Relaxed structures from a DFT study of C2H2 adsorbed on Ni/Si-terminated NiSi(111)

They can include metastable forms and reference structures, such as a clean host or a free molecule. Learned potentials proposed many of the starting structures, and made any amorphous part.

A slab (C2H2Ni42Si48), relaxed in rev-vdW-DF2 with the first 51 atoms held:
94
Lattice="12.2077 0 0 -3.6401 9.4845 0 0 0 25" pbc="T T F"
Si 10.925 0.632 6
Si 5.643 3.794 6
Si 0.36 6.955 6
Ni 10.224 2.833 6.214
Ni 4.942 5.995 6.214
Ni -0.341 9.156 6.214
Si 5.426 0.475 6.349
Si 0.144 3.637 6.349
Si 7.069 6.798 6.349
Si 1.746 1.488 6.425
Si 8.671 4.65 6.425
Si 3.389 7.811 6.425
Ni 3.874 2.291 6.56
Ni -1.409 5.453 6.56
Ni 5.516 8.614 6.56
Si 8.455 1.331 6.774
Si 3.172 4.492 6.774
Si -2.11 7.654 6.774
Ni 6.365 2.25 7.511
Ni 1.083 5.412 7.511
Ni 8.008 8.573 7.511
Ni -0.119 1.743 7.78
Ni 6.806 4.905 7.78
Ni 1.523 8.066 7.78
Si 9.998 2.662 8.517
Si 4.716 5.824 8.517
Si -0.567 8.985 8.517
Ni 2.372 1.702 8.731
Ni 9.297 4.863 8.731
Ni 4.015 8.025 8.731
Si 6.102 0.357 8.942
Si 4.499 2.505 8.866
Si 0.82 3.518 8.942
Si -0.783 5.667 8.866
Si 7.745 6.68 8.942
Si 6.142 8.828 8.866
Ni 8.229 1.16 9.077
Ni 2.947 4.321 9.077
Ni -2.336 7.483 9.077
Si 0.603 0.2 9.291
Si 7.528 3.361 9.291
Si 2.246 6.522 9.291
Ni 10.721 1.119 10.028
Ni 5.438 4.28 10.028
Ni 0.156 7.441 10.028
Ni 4.236 0.612 10.296
Ni -1.046 3.773 10.296
Ni 5.879 6.934 10.296
Si 2.147 1.531 11.033
Si 9.072 4.692 11.033
Si 3.789 7.854 11.033
Ni 6.718 0.541 11.225
Ni 8.387 6.886 11.205
Ni 1.414 3.722 11.345
Si 8.855 1.32 11.408
Si 3.562 4.502 11.434
Si -1.696 7.669 11.406
Si 5.185 2.369 11.454
Si -0.097 5.533 11.499
Si 6.814 8.68 11.501
Ni 0.38 0.001 11.578
Ni 7.309 3.166 11.569
Ni 2.039 6.33 11.608
Si -0.342 2.203 11.791
Si 6.642 5.395 11.771
Si 1.299 8.553 11.787
Ni 9.748 3.119 12.507
Ni 4.517 6.297 12.514
Ni -0.824 9.451 12.559
Ni 3.303 2.59 12.8
Ni -1.998 5.782 12.831
Ni 4.913 8.926 12.864
Si 6.525 0.292 13.623
Si 8.198 6.638 13.606
Ni 5.726 2.522 13.697
Ni 7.335 8.858 13.737
Ni 0.433 5.684 13.768
Si 1.354 3.175 13.883
Si 7.861 3.177 13.95
Si 2.644 6.677 13.915
Si 0.899 0.044 13.953
Si 9.464 1.248 14.044
Ni -0.536 1.861 13.996
Si 4.302 4.357 13.971
Ni 6.469 5.026 13.955
Si -1.09 7.546 14.042
Ni 1.068 8.268 13.984
Si -1.137 4.052 14.138
Si 4.158 0.973 14.246
Si 5.839 7.208 14.252
C 1.652 4.587 15.074
C 3.011 5.18 15.112
H 1.092 4.596 16.019
H 3.407 5.468 16.097

A slab (C2H2Ni42Si48), relaxed in rev-vdW-DF2 with the first 51 atoms held:
94
Lattice="12.2077 0 0 -3.6401 9.4845 0 0 0 25" pbc="T T F"
Si 10.925 0.632 6
Si 5.643 3.794 6
Si 0.36 6.955 6
Ni 10.224 2.833 6.214
Ni 4.942 5.995 6.214
Ni -0.341 9.156 6.214
Si 5.426 0.475 6.349
Si 0.144 3.637 6.349
Si 7.069 6.798 6.349
Si 1.746 1.488 6.425
Si 8.671 4.65 6.425
Si 3.389 7.811 6.425
Ni 3.874 2.291 6.56
Ni -1.409 5.453 6.56
Ni 5.516 8.614 6.56
Si 8.455 1.331 6.774
Si 3.172 4.492 6.774
Si -2.11 7.654 6.774
Ni 6.365 2.25 7.511
Ni 1.083 5.412 7.511
Ni 8.008 8.573 7.511
Ni -0.119 1.743 7.78
Ni 6.806 4.905 7.78
Ni 1.523 8.066 7.78
Si 9.998 2.662 8.517
Si 4.716 5.824 8.517
Si -0.567 8.985 8.517
Ni 2.372 1.702 8.731
Ni 9.297 4.863 8.731
Ni 4.015 8.025 8.731
Si 6.102 0.357 8.942
Si 4.499 2.505 8.866
Si 0.82 3.518 8.942
Si -0.783 5.667 8.866
Si 7.745 6.68 8.942
Si 6.142 8.828 8.866
Ni 8.229 1.16 9.077
Ni 2.947 4.321 9.077
Ni -2.336 7.483 9.077
Si 0.603 0.2 9.291
Si 7.528 3.361 9.291
Si 2.246 6.522 9.291
Ni 10.721 1.119 10.028
Ni 5.438 4.28 10.028
Ni 0.156 7.441 10.028
Ni 4.236 0.612 10.296
Ni -1.046 3.773 10.296
Ni 5.879 6.934 10.296
Si 2.147 1.531 11.033
Si 9.072 4.692 11.033
Si 3.789 7.854 11.033
Ni 6.726 0.557 11.232
Ni 1.431 3.721 11.239
Ni 8.354 6.881 11.251
Si 8.85 1.358 11.379
Si 3.577 4.508 11.418
Si -1.707 7.658 11.412
Si 6.791 8.698 11.447
Si 5.163 2.366 11.499
Ni 7.29 3.168 11.545
Si -0.113 5.542 11.47
Ni 2.019 6.33 11.59
Ni -3.251 9.476 11.552
Si -0.315 2.212 11.832
Si 6.588 5.383 11.802
Si 1.334 8.55 11.79
Ni -0.774 9.453 12.512
Ni 9.733 3.112 12.585
Ni 4.473 6.313 12.558
Ni -2.006 5.779 12.848
Ni 3.282 2.613 12.862
Ni 4.943 8.981 12.9
Si 6.56 0.31 13.64
Si 1.261 3.465 13.624
Si 8.189 6.566 13.645
Ni 7.43 8.805 13.612
Ni 5.723 2.535 13.733
Ni 0.408 5.659 13.729
Si 7.818 3.365 13.85
Si -2.643 9.471 13.931
Si 9.474 1.258 14.016
Si 4.187 4.402 14.034
Ni 6.362 5.083 14.008
Si 2.549 6.335 13.955
Si -1.045 7.559 14.024
Ni 1.158 8.175 13.979
Ni -0.398 1.811 14.076
Si 4.196 0.894 14.24
Si -1.17 4.086 14.225
Si 5.848 7.29 14.222
C 10.322 1.706 15.625
C 10.993 2.933 15.704
H 10.424 0.98 16.44
H -0.591 3.142 16.583

A slab (C2H2Ni42Si48), relaxed in rev-vdW-DF2 with the first 51 atoms held:
94
Lattice="12.2077 0 0 -3.6401 9.4845 0 0 0 25" pbc="T T F"
Si 10.925 0.632 6
Si 5.643 3.794 6
Si 0.36 6.955 6
Ni 10.224 2.833 6.214
Ni 4.942 5.995 6.214
Ni -0.341 9.156 6.214
Si 5.426 0.475 6.349
Si 0.144 3.637 6.349
Si 7.069 6.798 6.349
Si 1.746 1.488 6.425
Si 8.671 4.65 6.425
Si 3.389 7.811 6.425
Ni 3.874 2.291 6.56
Ni -1.409 5.453 6.56
Ni 5.516 8.614 6.56
Si 8.455 1.331 6.774
Si 3.172 4.492 6.774
Si -2.11 7.654 6.774
Ni 6.365 2.25 7.511
Ni 1.083 5.412 7.511
Ni 8.008 8.573 7.511
Ni -0.119 1.743 7.78
Ni 6.806 4.905 7.78
Ni 1.523 8.066 7.78
Si 9.998 2.662 8.517
Si 4.716 5.824 8.517
Si -0.567 8.985 8.517
Ni 2.372 1.702 8.731
Ni 9.297 4.863 8.731
Ni 4.015 8.025 8.731
Si 6.102 0.357 8.942
Si 4.499 2.505 8.866
Si 0.82 3.518 8.942
Si -0.783 5.667 8.866
Si 7.745 6.68 8.942
Si 6.142 8.828 8.866
Ni 8.229 1.16 9.077
Ni 2.947 4.321 9.077
Ni -2.336 7.483 9.077
Si 0.603 0.2 9.291
Si 7.528 3.361 9.291
Si 2.246 6.522 9.291
Ni 10.721 1.119 10.028
Ni 5.438 4.28 10.028
Ni 0.156 7.441 10.028
Ni 4.236 0.612 10.296
Ni -1.046 3.773 10.296
Ni 5.879 6.934 10.296
Si 2.147 1.531 11.033
Si 9.072 4.692 11.033
Si 3.789 7.854 11.033
Ni 6.727 0.545 11.229
Ni 1.434 3.717 11.226
Ni 8.364 6.893 11.243
Si 8.863 1.345 11.416
Si 3.558 4.49 11.404
Si -1.703 7.669 11.418
Si 5.166 2.353 11.484
Si -0.107 5.529 11.492
Si 6.813 8.702 11.478
Ni 0.374 0.007 11.585
Ni 7.306 3.156 11.562
Ni 2.032 6.334 11.59
Si -0.316 2.229 11.795
Si 6.641 5.385 11.797
Si 1.305 8.556 11.791
Ni 9.766 3.139 12.548
Ni 4.501 6.268 12.456
Ni -0.816 9.464 12.555
Ni 4.908 8.934 12.846
Ni 3.284 2.612 12.877
Ni -1.987 5.78 12.861
Si 6.535 0.271 13.626
Si 1.27 3.437 13.643
Si 8.175 6.599 13.641
Ni 5.735 2.505 13.717
Ni 0.509 5.694 13.708
Ni 7.345 8.825 13.728
Si 0.912 0.052 13.942
Si 7.867 3.21 13.933
Si 9.488 1.234 14.016
Ni -0.519 1.862 13.979
Si 4.293 4.355 13.984
Ni 6.451 5.013 14.011
Si 2.648 6.55 13.977
Si -1.072 7.552 14.039
Ni 1.105 8.226 13.982
Si -1.05 4.089 14.213
Si 5.768 7.26 14.204
Si 4.18 0.93 14.251
C 3.711 5.643 15.305
C 5.139 6.094 15.486
H 3.175 5.328 16.212
H 5.568 5.948 16.483

A slab (C2H2Ni42Si48), relaxed in rev-vdW-DF2 with the first 51 atoms held:
94
Lattice="12.2077 0 0 -3.6401 9.4845 0 0 0 25" pbc="T T F"
Si 10.925 0.632 6
Si 5.643 3.794 6
Si 0.36 6.955 6
Ni 10.224 2.833 6.214
Ni 4.942 5.995 6.214
Ni -0.341 9.156 6.214
Si 5.426 0.475 6.349
Si 0.144 3.637 6.349
Si 7.069 6.798 6.349
Si 1.746 1.488 6.425
Si 8.671 4.65 6.425
Si 3.389 7.811 6.425
Ni 3.874 2.291 6.56
Ni -1.409 5.453 6.56
Ni 5.516 8.614 6.56
Si 8.455 1.331 6.774
Si 3.172 4.492 6.774
Si -2.11 7.654 6.774
Ni 6.365 2.25 7.511
Ni 1.083 5.412 7.511
Ni 8.008 8.573 7.511
Ni -0.119 1.743 7.78
Ni 6.806 4.905 7.78
Ni 1.523 8.066 7.78
Si 9.998 2.662 8.517
Si 4.716 5.824 8.517
Si -0.567 8.985 8.517
Ni 2.372 1.702 8.731
Ni 9.297 4.863 8.731
Ni 4.015 8.025 8.731
Si 6.102 0.357 8.942
Si 4.499 2.505 8.866
Si 0.82 3.518 8.942
Si -0.783 5.667 8.866
Si 7.745 6.68 8.942
Si 6.142 8.828 8.866
Ni 8.229 1.16 9.077
Ni 2.947 4.321 9.077
Ni -2.336 7.483 9.077
Si 0.603 0.2 9.291
Si 7.528 3.361 9.291
Si 2.246 6.522 9.291
Ni 10.721 1.119 10.028
Ni 5.438 4.28 10.028
Ni 0.156 7.441 10.028
Ni 4.236 0.612 10.296
Ni -1.046 3.773 10.296
Ni 5.879 6.934 10.296
Si 2.147 1.531 11.033
Si 9.072 4.692 11.033
Si 3.789 7.854 11.033
Ni 1.454 3.724 11.212
Ni 8.362 6.893 11.24
Ni 6.709 0.565 11.269
Si 8.856 1.325 11.418
Si 3.587 4.52 11.412
Si -1.717 7.675 11.392
Si 5.176 2.381 11.463
Si -0.096 5.528 11.466
Si 6.83 8.692 11.515
Ni 0.399 0.032 11.599
Ni 7.308 3.168 11.586
Ni 2.032 6.332 11.574
Si -0.315 2.238 11.774
Si 6.615 5.391 11.791
Si 1.33 8.546 11.772
Ni 9.758 3.117 12.529
Ni 4.5 6.306 12.556
Ni -0.825 9.445 12.587
Ni 3.288 2.621 12.804
Ni -1.985 5.72 12.806
Ni 4.94 8.934 12.882
Si 1.28 3.426 13.604
Si 8.25 6.628 13.64
Si 6.509 0.27 13.678
Ni 5.709 2.499 13.698
Ni 0.455 5.654 13.695
Ni 7.448 8.862 13.755
Ni -0.519 1.864 13.937
Si 7.852 3.171 13.939
Si 2.586 6.325 13.938
Si -1.062 7.485 13.914
Ni 1.152 8.143 13.935
Si 4.239 4.376 14.013
Ni 6.449 5.02 13.982
Si 9.502 1.231 14.052
Si 1.037 0.119 14.175
Si -1.08 4.048 14.215
Si 5.9 7.241 14.224
Si 4.104 0.944 14.256
C 1.892 0.509 15.834
C 3.201 0.841 15.899
H 1.273 0.466 16.741
H 3.692 1.066 16.853

A slab (C2H2Ni42Si48), relaxed in rev-vdW-DF2 with the first 51 atoms held:
94
Lattice="12.2077 0 0 -3.6401 9.4845 0 0 0 25" pbc="T T F"
Si 10.925 0.632 6
Si 5.643 3.794 6
Si 0.36 6.955 6
Ni 10.224 2.833 6.214
Ni 4.942 5.995 6.214
Ni -0.341 9.156 6.214
Si 5.426 0.475 6.349
Si 0.144 3.637 6.349
Si 7.069 6.798 6.349
Si 1.746 1.488 6.425
Si 8.671 4.65 6.425
Si 3.389 7.811 6.425
Ni 3.874 2.291 6.56
Ni -1.409 5.453 6.56
Ni 5.516 8.614 6.56
Si 8.455 1.331 6.774
Si 3.172 4.492 6.774
Si -2.11 7.654 6.774
Ni 6.365 2.25 7.511
Ni 1.083 5.412 7.511
Ni 8.008 8.573 7.511
Ni -0.119 1.743 7.78
Ni 6.806 4.905 7.78
Ni 1.523 8.066 7.78
Si 9.998 2.662 8.517
Si 4.716 5.824 8.517
Si -0.567 8.985 8.517
Ni 2.372 1.702 8.731
Ni 9.297 4.863 8.731
Ni 4.015 8.025 8.731
Si 6.102 0.357 8.942
Si 4.499 2.505 8.866
Si 0.82 3.518 8.942
Si -0.783 5.667 8.866
Si 7.745 6.68 8.942
Si 6.142 8.828 8.866
Ni 8.229 1.16 9.077
Ni 2.947 4.321 9.077
Ni -2.336 7.483 9.077
Si 0.603 0.2 9.291
Si 7.528 3.361 9.291
Si 2.246 6.522 9.291
Ni 10.721 1.119 10.028
Ni 5.438 4.28 10.028
Ni 0.156 7.441 10.028
Ni 4.236 0.612 10.296
Ni -1.046 3.773 10.296
Ni 5.879 6.934 10.296
Si 2.147 1.531 11.033
Si 9.072 4.692 11.033
Si 3.789 7.854 11.033
Ni 6.732 0.551 11.216
Ni 8.36 6.893 11.231
Ni 1.409 3.712 11.333
Si 8.867 1.342 11.41
Si 3.577 4.512 11.392
Si -1.711 7.68 11.388
Si 5.204 2.369 11.455
Si -0.121 5.551 11.45
Si 6.818 8.699 11.467
Ni 0.391 0.038 11.616
Ni 7.319 3.164 11.57
Ni 2.028 6.33 11.568
Si 6.607 5.383 11.793
Si 1.331 8.546 11.791
Si -0.351 2.224 11.863
Ni -0.79 9.457 12.517
Ni 9.75 3.137 12.575
Ni 4.47 6.295 12.568
Ni 3.311 2.587 12.752
Ni -2.014 5.805 12.808
Ni 4.926 8.932 12.84
Si 6.546 0.312 13.618
Si 8.177 6.6 13.627
Ni 5.7 2.533 13.704
Ni 0.446 5.732 13.695
Ni 7.362 8.848 13.679
Si 1.557 3.711 13.812
Si 7.821 3.237 13.935
Si 2.579 6.439 13.931
Si 4.198 4.375 13.989
Ni 6.392 5.042 13.99
Si -1.064 7.555 14.025
Ni 1.127 8.218 13.988
Si -2.659 9.383 13.992
Si 9.397 1.218 14.062
Ni -0.674 1.931 14.123
Si -1.092 4.169 14.124
Si 4.162 0.93 14.213
Si 5.834 7.255 14.247
C 0.968 2.603 15.23
C 0.865 1.207 15.326
H 0.731 3.174 16.141
H 0.549 0.804 16.3
